Relaxed structures: AlN

Hydrostatic pressure was applied to AlN. The atoms and the lattice relaxed at each pressure.

AlN (F-43m), relaxed in vdW-DF2 (VASP):
{"group": "F-43m", "cell": {"a": 4.44}, "sites": [["Al", "4a", 0, 0, 0], ["N", "4c", 0.25, 0.25, 0.25]]}

AlN (F-43m), at 4 GPa, relaxed in r2SCAN (VASP):
{"group": "F-43m", "cell": {"a": 4.341}, "sites": [["Al", "4a", 0, 0, 0], ["N", "4c", 0.25, 0.25, 0.25]]}

AlN (F-43m), at 4 GPa, relaxed in PBEsol (Quantum ESPRESSO):
{"group": "F-43m", "cell": {"a": 4.352}, "sites": [["Al", "4a", 0, 0, 0], ["N", "4c", 0.25, 0.25, 0.25]]}

AlN (F-43m), at 4 GPa, relaxed in vdW-DF2 (VASP):
{"group": "F-43m", "cell": {"a": 4.409}, "sites": [["Al", "4a", 0, 0, 0], ["N", "4c", 0.25, 0.25, 0.25]]}

AlN (F-43m), at 4 GPa, relaxed in LDA (GPAW):
{"group": "F-43m", "cell": {"a": 4.326}, "sites": [["Al", "4a", 0, 0, 0], ["N", "4c", 0.25, 0.25, 0.25]]}

AlN (F-43m), at 8 GPa, relaxed in r2SCAN (VASP):
{"group": "F-43m", "cell": {"a": 4.316}, "sites": [["Al", "4a", 0, 0, 0], ["N", "4c", 0.25, 0.25, 0.25]]}

AlN (F-43m), at 8 GPa, relaxed in PBEsol (Quantum ESPRESSO):
{"group": "F-43m", "cell": {"a": 4.326}, "sites": [["Al", "4a", 0, 0, 0], ["N", "4c", 0.25, 0.25, 0.25]]}

AlN (F-43m), at 8 GPa, relaxed in vdW-DF2 (VASP):
{"group": "F-43m", "cell": {"a": 4.38}, "sites": [["Al", "4a", 0, 0, 0], ["N", "4c", 0.25, 0.25, 0.25]]}

AlN (F-43m), at 8 GPa, relaxed in LDA (GPAW):
{"group": "F-43m", "cell": {"a": 4.302}, "sites": [["Al", "4a", 0, 0, 0], ["N", "4c", 0.25, 0.25, 0.25]]}

AlN (F-43m), at 16 GPa, relaxed in r2SCAN (VASP):
{"group": "F-43m", "cell": {"a": 4.272}, "sites": [["Al", "4a", 0, 0, 0], ["N", "4c", 0.25, 0.25, 0.25]]}

AlN (F-43m), at 16 GPa, relaxed in PBEsol (Quantum ESPRESSO):
{"group": "F-43m", "cell": {"a": 4.28}, "sites": [["Al", "4a", 0, 0, 0], ["N", "4c", 0.25, 0.25, 0.25]]}

AlN (F-43m), at 16 GPa, relaxed in vdW-DF2 (VASP):
{"group": "F-43m", "cell": {"a": 4.329}, "sites": [["Al", "4a", 0, 0, 0], ["N", "4c", 0.25, 0.25, 0.25]]}

AlN (F-43m), at 16 GPa, relaxed in LDA (GPAW):
{"group": "F-43m", "cell": {"a": 4.258}, "sites": [["Al", "4a", 0, 0, 0], ["N", "4c", 0.25, 0.25, 0.25]]}
